Relaxed surfaces of BaGe2Al4W29B32Ti (Cm)

Miller indices refer to the conventional cell with roughly a = 6.2 Å, b = 6.3 Å, c = 39.9 Å, beta = 90.0°. A slab's termination, or an adsorbate's site, needn't be the most stable one. Unless it was free, the lattice is the bulk crystal's, which may come from another functional.

A (001) slab (4 Al, 32 B, 1 Ba, 2 Ge, 1 Ti and 29 W atoms), relaxed in r2SCAN with the first 58 atoms held:
69
Lattice="4.4098 0 0 -0.0532 4.4095 0 0 0 54.1239" pbc="T T F"
B 3.288 1.102 12.714
B 1.062 3.301 12.714
W 1.084 1.097 13.446
W 3.266 3.306 13.446
W 3.289 1.101 15.211
W 1.061 3.302 15.211
B 1.084 1.097 15.919
B 3.266 3.306 15.919
B 4.38 2.201 16.973
B 2.148 4.406 16.973
W 2.175 2.202 17.66
W 4.353 4.406 17.661
W 4.38 2.201 19.461
W 2.148 4.406 19.461
B 2.175 2.202 20.15
B 4.353 4.406 20.15
B 1.086 1.099 21.205
B 3.265 3.304 21.205
W 3.291 1.099 21.893
W 1.059 3.304 21.893
W 1.086 1.099 23.695
W 3.265 3.304 23.694
B 3.291 1.099 24.385
B 1.059 3.304 24.385
B 2.175 2.202 25.439
B 4.354 4.406 25.439
W 4.38 2.202 26.135
W 2.149 4.406 26.135
W 2.175 2.202 27.923
W 4.353 4.406 27.923
B 4.38 2.202 28.625
B 2.149 4.406 28.625
B 3.291 1.099 29.669
B 1.059 3.304 29.669
W 1.086 1.1 30.365
W 3.264 3.304 30.366
W 3.292 1.1 32.165
W 1.06 3.305 32.165
B 1.086 1.1 32.866
B 3.265 3.304 32.865
B 2.176 2.202 33.906
B 4.353 4.406 33.904
W 4.38 2.201 34.606
W 2.148 4.406 34.606
W 2.186 2.213 36.386
W 4.344 4.396 36.385
B 4.378 2.205 37.122
B 2.152 4.404 37.122
B 3.292 1.1 38.075
B 1.06 3.305 38.075
W 1.087 1.101 38.956
Ti 3.264 3.304 38.96
B 3.289 1.102 39.851
B 1.062 3.302 39.851
B 4.376 2.207 40.799
B 2.154 4.402 40.799
W 2.174 2.201 41.493
W 4.356 4.409 41.494
Ge 1.991 2.015 7.916
Al 4.275 2.247 9.241
Al 2.196 4.302 9.241
W 2.162 2.189 11.014
W 4.35 4.403 11.025
B 4.372 2.195 11.672
B 2.142 4.398 11.672
Al 4.375 2.214 43.168
Al 2.161 4.401 43.168
Ge 2.179 2.206 44.659
Ba 0.004 0.004 45.853

A (001) slab (4 Al, 32 B, 1 Ba, 2 Ge, 1 Ti and 29 W atoms), relaxed in r2SCAN with the first 58 atoms held:
69
Lattice="4.4098 0 0 -0.0532 4.4095 0 0 0 54.1401" pbc="T T F"
W 0.002 0.002 12.649
W 2.181 2.207 12.658
B 2.207 0.002 13.323
B -0.024 2.207 13.323
B 3.294 1.107 14.355
B 1.067 3.307 14.355
W 1.089 1.102 15.086
W 3.272 3.311 15.087
W 3.295 1.106 16.851
W 1.066 3.308 16.851
B 1.09 1.103 17.559
B 3.271 3.311 17.559
B 2.207 0.002 18.613
B -0.024 2.207 18.613
W 0.002 0.002 19.302
W 2.18 2.207 19.301
W 2.207 0.002 21.101
W -0.024 2.207 21.101
B 0.002 0.002 21.79
B 2.181 2.207 21.79
B 1.091 1.104 22.845
B 3.27 3.31 22.845
W 3.296 1.105 23.534
W 1.065 3.309 23.534
W 1.091 1.105 25.335
W 3.27 3.31 25.335
B 3.296 1.105 26.025
B 1.065 3.309 26.025
B 0.002 0.002 27.079
B 2.181 2.207 27.079
W 2.207 0.002 27.775
W -0.024 2.207 27.775
W 0.002 0.002 29.563
W 2.181 2.207 29.563
B 2.207 0.002 30.265
B -0.024 2.207 30.265
B 3.297 1.105 31.309
B 1.065 3.31 31.309
W 1.092 1.105 32.006
W 3.27 3.309 32.006
W 3.297 1.105 33.805
W 1.065 3.31 33.805
B 1.092 1.105 34.506
B 3.27 3.31 34.505
B 0.002 0.002 35.545
B 2.181 2.207 35.546
W 2.207 0.002 36.247
W -0.024 2.207 36.247
W 2.192 2.218 38.027
W 4.349 4.402 38.026
B 2.211 0 38.763
B -0.027 2.211 38.763
B 3.297 1.105 39.716
B 1.065 3.31 39.716
W 1.093 1.106 40.596
Ti 3.27 3.309 40.6
B 3.295 1.107 41.492
B 1.067 3.308 41.492
Ba 0.003 0.003 8.287
Ge 2.181 2.208 9.491
Al 2.207 0.003 10.964
Al -0.024 2.207 10.964
B 4.373 2.21 42.449
B 2.157 4.399 42.449
W 0.003 0.003 43.121
W 2.163 2.19 43.133
Al 4.272 2.282 44.886
Al 2.23 4.299 44.886
Ge 1.977 2.001 46.212
